Relaxed structures from a DFT study of AlMe2(OiPr) adsorbed on fluorinated α-Al2O3(0001), with 15.3 bridging F per nm²

They can include metastable forms and reference structures, such as a clean host or a free molecule. Learned potentials proposed many of the starting structures, and made any amorphous part.

The free adsorbate (AlC5H13O), relaxed in r2SCAN+rVV10:
20
AlC5H13O
Al -1.315 0.482 0.428
C -3.177 0.146 -0.003
H -3.741 -0.177 0.877
H -3.288 -0.623 -0.769
H -3.674 1.05 -0.366
C -0.683 1.762 1.755
H -1.498 2.296 2.248
H -0.026 2.514 1.307
H -0.094 1.272 2.536
C 1.801 -0.024 -1.733
C 1.249 -0.437 -0.379
C 1.717 -1.826 0.022
O -0.166 -0.424 -0.433
H 2.893 -0.022 -1.727
H 1.456 0.976 -1.999
H 1.456 -0.72 -2.5
H 1.6 0.283 0.378
H 1.312 -2.101 0.997
H 1.371 -2.557 -0.712
H 2.806 -1.872 0.075

A slab (Al43C5F42H13O43), relaxed in r2SCAN+rVV10 with the first 28 atoms held:
146
Lattice="12.5758 0 0 -6.2879 10.891 0 0 0 30" pbc="T T F"
F 10.91 0.639 5
F 1.387 1.123 5.001
F 3.873 1.349 5.001
F 6.419 2.195 5.001
F 9.472 2.679 5
F -0.618 2.905 5
F 1.928 3.751 5
F 4.981 4.235 5
F 7.466 4.461 5
F -2.563 5.307 5
F 0.489 5.791 5
F 2.975 6.017 5
F 5.521 6.863 5
F -4.002 7.347 5
F -1.516 7.573 5
F 1.03 8.419 5.001
F 4.082 8.903 5
F 6.568 9.129 5
F -3.462 9.975 5
F -0.409 10.459 5
F 2.077 10.684 5
Al 5.391 1.038 5.824
Al 0.899 2.593 5.824
Al 8.984 4.149 5.824
Al 4.492 5.705 5.824
Al 0.001 7.261 5.824
Al -4.49 8.817 5.824
Al 3.594 10.373 5.824
Al 2.696 0.519 6.154
Al 10.78 2.074 6.152
Al 6.289 3.631 6.153
Al 1.798 5.186 6.152
Al -2.694 6.742 6.152
Al 5.391 8.299 6.152
Al 0.899 9.854 6.152
O 4.28 0.076 7.066
O 6.779 0.556 7.065
O 9.605 0.924 7.066
O -0.211 1.632 7.065
O 2.287 2.113 7.068
O 5.114 2.481 7.067
O 7.874 3.188 7.065
O 10.372 3.668 7.065
O 0.624 4.036 7.067
O 3.382 4.743 7.067
O 5.88 5.223 7.066
O 8.707 5.592 7.065
O -1.11 6.3 7.064
O 1.389 6.78 7.065
O 4.215 7.147 7.065
O 6.975 7.856 7.065
O -3.103 8.336 7.066
O -0.276 8.703 7.066
O 2.483 9.412 7.065
O 4.982 9.892 7.065
O -4.767 10.259 7.066
Al 0.001 0 7.882
Al 8.085 1.556 7.881
Al 3.595 3.112 7.886
Al -0.897 4.668 7.879
Al 7.188 6.224 7.88
Al 2.696 7.781 7.879
Al -1.796 9.336 7.882
Al 5.391 1.037 8.426
Al 0.901 2.593 8.427
Al 8.985 4.148 8.425
Al 4.493 5.705 8.424
Al -0.001 7.263 8.423
Al -4.49 8.817 8.426
Al 3.594 10.373 8.425
O 8.363 0.111 9.242
O 11.189 0.482 9.242
O 1.112 0.961 9.242
O 3.87 1.668 9.242
O 6.701 2.038 9.237
O 9.199 2.516 9.241
O -0.622 3.224 9.239
O 2.21 3.595 9.249
O 4.702 4.076 9.247
O 7.464 4.78 9.24
O -2.286 5.15 9.241
O 0.212 5.631 9.236
O 2.971 6.333 9.242
O 5.801 6.706 9.239
O 8.299 7.184 9.242
O -1.52 7.892 9.242
O 1.308 8.26 9.243
O 3.807 8.739 9.238
O 6.565 9.447 9.241
O -3.183 9.817 9.242
O -0.683 10.296 9.242
Al 1.792 5.188 10.148
Al 2.695 0.517 10.165
Al 10.781 2.074 10.163
Al 6.292 3.63 10.155
Al -2.694 6.742 10.164
Al 5.392 8.298 10.159
Al 0.9 9.853 10.163
Al 8.087 1.556 10.476
Al 3.598 3.103 10.49
Al -0.9 4.666 10.474
Al 7.187 6.224 10.476
Al 2.696 7.779 10.474
Al -1.795 9.335 10.478
Al -6.287 10.89 10.478
F 7.058 0.4 11.308
F 9.601 1.241 11.31
F -0.484 1.469 11.31
F 2.558 1.954 11.309
F 5.125 2.783 11.287
F 7.604 3.027 11.307
F -1.925 3.512 11.31
F 0.623 4.348 11.288
F 3.107 4.58 11.337
F 6.155 5.068 11.308
F 8.701 5.909 11.31
F -1.38 6.135 11.31
F 1.671 6.617 11.312
F 4.214 7.458 11.297
F 6.7 7.69 11.31
F -2.824 8.179 11.311
F -0.28 9.021 11.311
F 2.211 9.244 11.312
F 5.257 9.734 11.308
F -4.773 10.573 11.309
F -2.281 10.804 11.31
H 5.421 1.244 13.293
H 6.075 3.647 13.525
H 0.914 3.375 13.754
H 4.788 6.631 13.803
H 3.149 7.288 13.847
H 0.53 5.099 13.886
O 4.101 3.368 14.035
Al 3.071 4.722 14.097
C 5.748 1.657 14.247
C 5.476 3.15 14.301
C 1.181 4.305 14.26
C 3.805 6.521 14.267
H 6.813 1.449 14.371
H 5.199 1.151 15.045
H 0.935 4.17 15.319
H 3.926 6.769 15.327
C 5.864 3.735 15.652
H 5.702 4.815 15.673
H 6.918 3.55 15.87
H 5.264 3.275 16.441

A slab (Al43C5F42H13O43), relaxed in r2SCAN+rVV10 with the first 28 atoms held:
146
Lattice="12.5758 0 0 -6.2879 10.891 0 0 0 30" pbc="T T F"
F 10.91 0.639 5
F 1.387 1.123 5.001
F 3.873 1.349 5.001
F 6.419 2.195 5.001
F 9.472 2.679 5
F -0.618 2.905 5
F 1.928 3.751 5
F 4.981 4.235 5
F 7.466 4.461 5
F -2.563 5.307 5
F 0.489 5.791 5
F 2.975 6.017 5
F 5.521 6.863 5
F -4.002 7.347 5
F -1.516 7.573 5
F 1.03 8.419 5.001
F 4.082 8.903 5
F 6.568 9.129 5
F -3.462 9.975 5
F -0.409 10.459 5
F 2.077 10.684 5
Al 5.391 1.038 5.824
Al 0.899 2.593 5.824
Al 8.984 4.149 5.824
Al 4.492 5.705 5.824
Al 0.001 7.261 5.824
Al -4.49 8.817 5.824
Al 3.594 10.373 5.824
Al 2.696 0.519 6.154
Al 10.78 2.074 6.152
Al 6.289 3.631 6.153
Al 1.798 5.186 6.152
Al -2.694 6.742 6.152
Al 5.391 8.299 6.152
Al 0.899 9.854 6.152
O 4.28 0.076 7.066
O 6.779 0.556 7.065
O 9.605 0.924 7.066
O -0.211 1.632 7.065
O 2.287 2.113 7.068
O 5.114 2.481 7.067
O 7.874 3.188 7.065
O 10.372 3.668 7.065
O 0.624 4.036 7.067
O 3.382 4.743 7.067
O 5.88 5.223 7.066
O 8.707 5.592 7.065
O -1.11 6.3 7.064
O 1.389 6.78 7.065
O 4.215 7.147 7.066
O 6.975 7.856 7.065
O -3.103 8.336 7.066
O -0.276 8.703 7.066
O 2.483 9.412 7.065
O 4.982 9.891 7.066
O -4.767 10.259 7.066
Al 0.001 0 7.882
Al 8.085 1.556 7.881
Al 3.595 3.112 7.886
Al -0.897 4.668 7.879
Al 7.188 6.224 7.88
Al 2.696 7.781 7.879
Al -1.796 9.336 7.882
Al 5.391 1.037 8.426
Al 0.901 2.593 8.427
Al 8.985 4.148 8.425
Al 4.493 5.705 8.425
Al -0.001 7.263 8.424
Al -4.49 8.817 8.426
Al 3.594 10.373 8.425
O 8.363 0.111 9.242
O 11.189 0.482 9.242
O 1.112 0.961 9.242
O 3.87 1.668 9.242
O 6.701 2.038 9.237
O 9.199 2.516 9.241
O -0.622 3.224 9.239
O 2.21 3.595 9.249
O 4.702 4.076 9.247
O 7.464 4.78 9.24
O -2.286 5.15 9.242
O 0.212 5.631 9.236
O 2.971 6.333 9.242
O 5.8 6.706 9.239
O 8.299 7.184 9.242
O -1.519 7.892 9.242
O 1.308 8.26 9.243
O 3.807 8.739 9.239
O 6.565 9.447 9.241
O -3.183 9.817 9.242
O -0.683 10.296 9.242
Al 1.792 5.188 10.148
Al 2.694 0.517 10.165
Al 10.781 2.074 10.163
Al 6.292 3.629 10.155
Al -2.694 6.742 10.164
Al 5.392 8.298 10.159
Al 0.9 9.853 10.164
Al 8.088 1.556 10.476
Al 3.598 3.103 10.49
Al -0.9 4.666 10.474
Al 7.187 6.223 10.476
Al 2.696 7.779 10.474
Al -1.795 9.335 10.478
Al -6.287 10.89 10.478
F 7.059 0.4 11.308
F 9.601 1.241 11.311
F -0.484 1.469 11.31
F 2.558 1.954 11.31
F 5.125 2.783 11.287
F 7.604 3.027 11.307
F -1.925 3.512 11.31
F 0.623 4.348 11.288
F 3.107 4.579 11.338
F 6.155 5.068 11.309
F 8.701 5.909 11.31
F -1.38 6.135 11.31
F 1.672 6.617 11.312
F 4.214 7.458 11.297
F 6.7 7.69 11.311
F -2.824 8.179 11.311
F -0.28 9.021 11.311
F 2.211 9.244 11.312
F 5.257 9.734 11.308
F -4.773 10.573 11.309
F -2.281 10.804 11.31
H 5.415 1.23 13.29
H 6.076 3.632 13.519
H 0.916 3.373 13.756
H 4.799 6.618 13.793
H 3.163 7.282 13.848
H 0.537 5.099 13.885
O 4.103 3.358 14.033
Al 3.077 4.715 14.095
C 5.745 1.643 14.242
C 5.477 3.137 14.297
C 1.185 4.304 14.26
C 3.818 6.511 14.262
H 6.81 1.431 14.365
H 5.197 1.139 15.042
H 0.94 4.171 15.32
H 3.947 6.758 15.323
C 5.87 3.722 15.645
H 5.709 4.802 15.666
H 6.925 3.535 15.86
H 5.272 3.263 16.437

A slab (Al43C5F42H13O43), relaxed in r2SCAN+rVV10 with the first 28 atoms held:
146
Lattice="12.5758 0 0 -6.2879 10.891 0 0 0 30" pbc="T T F"
F 10.91 0.639 5
F 1.387 1.123 5.001
F 3.873 1.349 5.001
F 6.419 2.195 5.001
F 9.472 2.679 5
F -0.618 2.905 5
F 1.928 3.751 5
F 4.981 4.235 5
F 7.466 4.461 5
F -2.563 5.307 5
F 0.489 5.791 5
F 2.975 6.017 5
F 5.521 6.863 5
F -4.002 7.347 5
F -1.516 7.573 5
F 1.03 8.419 5.001
F 4.082 8.903 5
F 6.568 9.129 5
F -3.462 9.975 5
F -0.409 10.459 5
F 2.077 10.684 5
Al 5.391 1.038 5.824
Al 0.899 2.593 5.824
Al 8.984 4.149 5.824
Al 4.492 5.705 5.824
Al 0.001 7.261 5.824
Al -4.49 8.817 5.824
Al 3.594 10.373 5.824
Al 2.696 0.519 6.154
Al 10.78 2.075 6.152
Al 6.289 3.63 6.153
Al 1.798 5.186 6.152
Al -2.694 6.742 6.152
Al 5.391 8.298 6.152
Al 0.899 9.854 6.152
O 4.28 0.076 7.066
O 6.779 0.556 7.066
O 9.605 0.924 7.066
O -0.212 1.633 7.065
O 2.287 2.114 7.068
O 5.114 2.481 7.066
O 7.874 3.188 7.065
O 10.372 3.668 7.066
O 0.623 4.036 7.067
O 3.382 4.743 7.067
O 5.879 5.223 7.066
O 8.707 5.591 7.065
O -1.11 6.3 7.065
O 1.388 6.779 7.065
O 4.215 7.148 7.064
O 6.975 7.855 7.065
O -3.103 8.335 7.065
O -0.277 8.703 7.066
O 2.484 9.412 7.065
O 4.982 9.891 7.065
O -4.768 10.259 7.065
Al 0.001 0 7.88
Al 8.085 1.556 7.882
Al 3.596 3.111 7.886
Al -0.898 4.668 7.88
Al 7.188 6.223 7.881
Al 2.696 7.78 7.877
Al -1.797 9.336 7.882
Al 5.391 1.037 8.426
Al 0.9 2.593 8.427
Al 8.984 4.149 8.426
Al 4.494 5.704 8.425
Al -0.001 7.264 8.424
Al -4.491 8.815 8.425
Al 3.594 10.373 8.425
O 8.362 0.113 9.242
O 11.188 0.482 9.242
O 1.111 0.959 9.238
O 3.871 1.67 9.24
O 6.698 2.038 9.241
O 9.198 2.517 9.242
O -0.62 3.224 9.244
O 2.207 3.597 9.249
O 4.702 4.074 9.246
O 7.464 4.78 9.239
O -2.285 5.149 9.243
O 0.212 5.629 9.237
O 2.973 6.337 9.237
O 5.799 6.707 9.24
O 8.299 7.184 9.242
O -1.52 7.891 9.242
O 1.308 8.264 9.239
O 3.808 8.74 9.241
O 6.564 9.446 9.241
O -3.183 9.816 9.239
O -0.684 10.296 9.241
Al 1.792 5.191 10.146
Al 2.695 0.516 10.157
Al 10.78 2.073 10.163
Al 6.288 3.63 10.162
Al -2.694 6.742 10.164
Al 5.391 8.296 10.162
Al 0.898 9.855 10.164
Al 8.085 1.557 10.478
Al 3.594 3.108 10.491
Al -0.898 4.667 10.477
Al 7.188 6.223 10.476
Al 2.695 7.784 10.471
Al -1.796 9.335 10.478
Al -6.287 10.888 10.476
F 7.056 0.401 11.31
F 9.6 1.242 11.311
F -0.485 1.465 11.311
F 2.551 1.951 11.292
F 5.11 2.798 11.313
F 7.6 3.026 11.31
F -1.921 3.511 11.315
F 0.623 4.358 11.31
F 3.111 4.596 11.323
F 6.154 5.068 11.298
F 8.703 5.908 11.31
F -1.381 6.135 11.312
F 1.661 6.625 11.293
F 4.205 7.462 11.311
F 6.698 7.689 11.312
F -2.825 8.18 11.31
F -0.28 9.02 11.309
F 2.21 9.248 11.31
F 5.258 9.733 11.31
F -4.772 10.571 11.305
F -2.282 10.805 11.307
H 1.024 2.427 13.212
H 2.745 0.661 13.638
H 5.258 6.196 13.633
H 5.625 4.477 13.846
H 0.798 6.028 13.779
O 2.723 3.23 14.021
H 2.061 7.237 14.015
Al 3.1 4.883 14.102
C 1.584 2.403 14.157
C 4.996 5.296 14.197
C 1.72 6.245 14.324
H 1.204 0.288 14.432
C 2.05 0.98 14.414
H 0.305 3.905 15.061
H 5.274 5.492 15.238
C 0.667 2.896 15.267
H 2.564 0.925 15.376
H -0.199 2.24 15.374
H 1.449 6.326 15.383
H 1.206 2.907 16.219

A slab (Al43C5F42H13O43), relaxed in r2SCAN+rVV10 with the first 28 atoms held:
146
Lattice="12.5758 0 0 -6.2879 10.891 0 0 0 30" pbc="T T F"
F 10.91 0.639 5
F 1.387 1.123 5.001
F 3.873 1.349 5.001
F 6.419 2.195 5.001
F 9.472 2.679 5
F -0.618 2.905 5
F 1.928 3.751 5
F 4.981 4.235 5
F 7.466 4.461 5
F -2.563 5.307 5
F 0.489 5.791 5
F 2.975 6.017 5
F 5.521 6.863 5
F -4.002 7.347 5
F -1.516 7.573 5
F 1.03 8.419 5.001
F 4.082 8.903 5
F 6.568 9.129 5
F -3.462 9.975 5
F -0.409 10.459 5
F 2.077 10.684 5
Al 5.391 1.038 5.824
Al 0.899 2.593 5.824
Al 8.984 4.149 5.824
Al 4.492 5.705 5.824
Al 0.001 7.261 5.824
Al -4.49 8.817 5.824
Al 3.594 10.373 5.824
Al 2.696 0.519 6.154
Al 10.78 2.074 6.152
Al 6.289 3.63 6.153
Al 1.798 5.186 6.152
Al -2.694 6.742 6.152
Al 5.391 8.298 6.152
Al 0.899 9.854 6.152
O 4.28 0.076 7.066
O 6.779 0.556 7.066
O 9.605 0.924 7.066
O -0.212 1.632 7.065
O 2.287 2.114 7.069
O 5.114 2.481 7.067
O 7.874 3.188 7.066
O 10.372 3.668 7.066
O 0.623 4.036 7.067
O 3.382 4.743 7.067
O 5.88 5.223 7.066
O 8.707 5.591 7.065
O -1.11 6.3 7.065
O 1.389 6.779 7.065
O 4.215 7.148 7.064
O 6.975 7.855 7.065
O -3.103 8.335 7.065
O -0.277 8.703 7.066
O 2.483 9.412 7.065
O 4.982 9.891 7.066
O -4.768 10.259 7.065
Al 0.001 0 7.881
Al 8.085 1.556 7.882
Al 3.596 3.112 7.887
Al -0.898 4.668 7.88
Al 7.188 6.223 7.881
Al 2.696 7.78 7.878
Al -1.797 9.336 7.881
Al 5.391 1.037 8.426
Al 0.901 2.593 8.427
Al 8.984 4.149 8.426
Al 4.494 5.704 8.425
Al -0.001 7.263 8.424
Al -4.491 8.815 8.425
Al 3.594 10.373 8.426
O 8.362 0.113 9.242
O 11.188 0.482 9.243
O 1.111 0.959 9.238
O 3.872 1.67 9.241
O 6.698 2.038 9.241
O 9.198 2.517 9.243
O -0.619 3.224 9.244
O 2.207 3.597 9.25
O 4.702 4.074 9.247
O 7.464 4.78 9.239
O -2.285 5.149 9.243
O 0.212 5.629 9.238
O 2.973 6.336 9.238
O 5.799 6.706 9.24
O 8.299 7.184 9.242
O -1.519 7.891 9.242
O 1.308 8.264 9.239
O 3.808 8.74 9.242
O 6.564 9.446 9.241
O -3.184 9.816 9.24
O -0.684 10.296 9.242
Al 1.793 5.191 10.148
Al 2.695 0.516 10.157
Al 10.781 2.074 10.164
Al 6.289 3.629 10.162
Al -2.694 6.742 10.165
Al 5.391 8.296 10.162
Al 0.898 9.855 10.164
Al 8.086 1.557 10.478
Al 3.595 3.107 10.491
Al -0.897 4.667 10.477
Al 7.188 6.223 10.476
Al 2.695 7.784 10.471
Al -1.795 9.335 10.478
Al -6.287 10.888 10.476
F 7.056 0.401 11.31
F 9.601 1.242 11.312
F -0.484 1.466 11.312
F 2.551 1.951 11.292
F 5.112 2.798 11.313
F 7.601 3.026 11.31
F -1.922 3.511 11.314
F 0.622 4.358 11.31
F 3.112 4.595 11.325
F 6.154 5.068 11.298
F 8.702 5.908 11.31
F -1.381 6.135 11.312
F 1.662 6.625 11.294
F 4.205 7.462 11.311
F 6.698 7.689 11.312
F -2.825 8.18 11.311
F -0.28 9.021 11.31
F 2.21 9.248 11.311
F 5.259 9.733 11.311
F -4.772 10.572 11.306
F -2.282 10.805 11.306
H 1.111 2.37 13.307
H 2.894 0.644 13.611
H 5.284 6.242 13.615
H 0.819 5.931 13.798
H 5.702 4.54 13.868
O 2.836 3.209 14.029
H 2.04 7.189 14.003
Al 3.164 4.874 14.103
C 1.725 2.352 14.218
C 5.045 5.347 14.196
C 1.74 6.189 14.328
C 2.24 0.939 14.431
H 1.415 0.226 14.494
H 0.467 3.812 15.212
H 5.309 5.574 15.235
H 2.814 0.889 15.36
C 0.864 2.811 15.386
H 1.48 6.272 15.389
H 0.021 2.134 15.536
H 1.459 2.825 16.303

The free adsorbate (AlC5H13O), relaxed in r2SCAN+rVV10:
20
AlC5H13O
Al -1.231 0.728 -0.251
C -3.137 0.378 -0.153
H -3.602 0.441 -1.142
H -3.656 1.11 0.472
H -3.352 -0.616 0.244
C -0.453 2.476 -0.617
H -1.041 3.044 -1.343
H 0.573 2.423 -0.988
H -0.427 3.083 0.295
C 1.557 -2.082 -0.599
C 1.197 -0.745 0.024
C 1.707 -0.629 1.451
O -0.212 -0.604 0.013
H 2.639 -2.222 -0.626
H 1.173 -2.145 -1.618
H 1.114 -2.892 -0.016
H 1.655 0.057 -0.576
H 1.453 0.345 1.873
H 1.25 -1.403 2.071
H 2.792 -0.746 1.49
